Relaxed structures: Fm-3m ThO2(111) on F-43m AlP(111)A

4 cells of ThO2(111) on 4 of AlP(111)A, with [1-10] along [10-1]; the film is strained by −2.2% and −2.2% in the plane and +2.6% along its normal. The learned potential PET-MAD placed the film on the substrate, for up to three pairs of terminations. DFT then relaxed up to 6 Å on each side of the interface, with the rest of the substrate held and the rest of the film rigid, and the same atoms of each slab alone.

The interface (28 Al, 48 O, 28 P and 24 Th atoms), relaxed in r2SCAN+rVV10:
128
Lattice="7.7267 0 0 3.8633 6.6915 0 0 0 53.76" pbc="T T F"
Al 1.931 1.122 6.771
P 9.656 5.578 7.499
P 3.769 2.178 7.67
P 7.817 2.179 7.665
P 5.795 5.691 7.666
Al 5.792 3.353 8.189
Al 9.657 3.514 8.545
Al 7.87 6.611 8.546
Al 11.445 6.611 8.543
P 5.795 3.346 10.658
P 9.659 3.352 10.884
P 7.732 6.688 10.884
P 11.585 6.688 10.883
Al 1.932 1.115 11.607
Al 5.795 1.115 11.607
Al 3.863 4.461 11.607
Al 7.727 4.461 11.607
P 1.932 1.115 13.973
P 5.795 1.115 13.973
P 3.863 4.461 13.973
P 7.727 4.461 13.973
Al 3.863 2.231 14.762
Al 7.727 2.231 14.762
Al 5.795 5.576 14.762
Al 9.658 5.576 14.762
P 3.863 2.231 17.128
P 7.727 2.231 17.128
P 5.795 5.576 17.128
P 9.658 5.576 17.128
Al 0 0 17.916
Al 3.863 0 17.916
Al 1.932 3.346 17.916
Al 5.795 3.346 17.916
P 0 0 20.282
P 3.863 0 20.282
P 1.932 3.346 20.282
P 5.795 3.346 20.282
Al 1.932 1.115 21.071
Al 5.795 1.115 21.071
Al 3.863 4.461 21.071
Al 7.727 4.461 21.071
P 1.919 1.107 23.434
P 5.811 1.107 23.434
P 3.866 4.476 23.434
P 7.728 4.461 23.457
Al 3.865 2.23 24.138
Al 7.729 2.224 24.274
Al 5.792 5.578 24.274
Al 9.666 5.578 24.273
P 3.866 2.227 26.517
P 7.729 2.039 26.626
P 5.634 5.668 26.627
P 9.825 5.669 26.626
Al 5.897 3.401 27.029
Al 9.562 3.4 27.029
Al 7.729 6.574 27.029
O 1.932 3.344 28.876
O 5.799 3.344 28.876
O 7.73 6.686 28.876
O 3.866 6.688 29.27
Th 7.729 2.192 29.737
Th 5.767 5.59 29.738
Th 9.692 5.591 29.737
Th 3.866 2.227 29.754
O 1.999 1.149 30.587
O 5.733 1.15 30.588
O 3.866 4.382 30.588
O 7.729 4.457 30.569
O 3.866 2.227 32.218
O 7.73 2.213 32.168
O 5.786 5.58 32.168
O 9.674 5.58 32.168
Th 1.937 1.113 33.028
Th 5.797 1.112 33.028
Th 3.867 4.455 33.029
Th 7.73 4.457 33.008
O 5.808 3.348 33.86
O 9.651 3.348 33.86
O 3.866 6.688 33.871
O 7.73 6.676 33.86
O 1.935 1.111 35.482
O 5.798 1.111 35.482
O 3.866 4.457 35.482
O 7.73 4.457 35.482
Th 1.935 3.342 36.326
Th 5.798 3.342 36.326
Th 3.867 6.687 36.326
Th 7.73 6.687 36.326
O 3.866 2.227 37.169
O 7.73 2.227 37.169
O 5.798 5.572 37.169
O 9.661 5.572 37.169
O 1.935 3.342 38.793
O 5.798 3.342 38.793
O 3.866 6.688 38.793
O 7.73 6.688 38.793
Th 3.867 2.226 39.637
Th 7.73 2.226 39.637
Th 5.798 5.572 39.637
Th 9.662 5.572 39.637
O 1.935 1.112 40.48
O 5.798 1.112 40.48
O 3.866 4.457 40.48
O 7.73 4.457 40.48
O 3.866 2.227 42.104
O 7.73 2.227 42.104
O 5.798 5.572 42.104
O 9.662 5.572 42.104
Th 1.933 1.111 42.961
Th 5.797 1.111 42.961
Th 3.865 4.457 42.961
Th 7.728 4.457 42.961
O 1.935 3.342 43.811
O 5.798 3.342 43.811
O 3.867 6.688 43.811
O 7.73 6.688 43.811
O 1.935 1.114 45.332
O 5.798 1.114 45.332
O 3.867 4.459 45.332
O 7.73 4.459 45.332
Th 1.934 3.342 46.204
Th 5.798 3.342 46.204
Th 3.866 6.688 46.204
Th 7.729 6.688 46.204
O 3.863 2.227 46.996
O 7.726 2.227 46.996
O 5.795 5.573 46.996
O 9.658 5.573 46.996

The strained slab of Fm-3m ThO2(111) alone (48 O and 24 Th atoms), relaxed in r2SCAN+rVV10:
72
Lattice="7.7267 0 0 3.8633 6.6915 0 0 0 32" pbc="T T F"
O 1.937 3.341 6.962
O 5.8 3.341 6.962
O 3.869 6.687 6.961
O 7.732 6.687 6.962
Th 3.869 2.226 7.77
Th 7.732 2.226 7.77
Th 5.8 5.572 7.77
Th 9.664 5.572 7.77
O 1.937 1.111 8.623
O 5.8 1.111 8.623
O 3.869 4.457 8.623
O 7.732 4.457 8.623
O 3.868 2.225 10.192
O 7.731 2.226 10.192
O 5.799 5.571 10.192
O 9.663 5.571 10.192
Th 1.936 1.11 11.042
Th 5.799 1.11 11.042
Th 3.867 4.456 11.042
Th 7.731 4.456 11.042
O 1.936 3.341 11.886
O 5.799 3.341 11.886
O 3.867 6.686 11.886
O 7.731 6.686 11.886
O 1.934 1.109 13.504
O 5.797 1.109 13.504
O 3.865 4.455 13.504
O 7.729 4.455 13.504
Th 1.934 3.34 14.348
Th 5.797 3.34 14.348
Th 3.865 6.685 14.348
Th 7.729 6.685 14.348
O 3.865 2.225 15.191
O 7.728 2.225 15.191
O 5.797 5.57 15.191
O 9.66 5.57 15.191
O 1.934 3.34 16.815
O 5.797 3.34 16.815
O 3.865 6.685 16.815
O 7.729 6.685 16.815
Th 3.865 2.224 17.659
Th 7.729 2.224 17.659
Th 5.797 5.57 17.659
Th 9.66 5.57 17.659
O 1.933 1.109 18.502
O 5.797 1.109 18.502
O 3.865 4.455 18.502
O 7.728 4.455 18.502
O 3.865 2.224 20.126
O 7.729 2.224 20.126
O 5.797 5.57 20.126
O 9.66 5.57 20.126
Th 1.932 1.109 20.983
Th 5.795 1.109 20.983
Th 3.864 4.455 20.983
Th 7.727 4.455 20.983
O 1.934 3.34 21.833
O 5.797 3.34 21.833
O 3.866 6.686 21.833
O 7.729 6.686 21.833
O 1.934 1.112 23.354
O 5.797 1.112 23.354
O 3.865 4.457 23.354
O 7.729 4.457 23.354
Th 1.933 3.34 24.226
Th 5.796 3.34 24.226
Th 3.865 6.686 24.226
Th 7.728 6.686 24.226
O 3.862 2.225 25.018
O 7.725 2.225 25.018
O 5.793 5.571 25.018
O 9.657 5.571 25.018
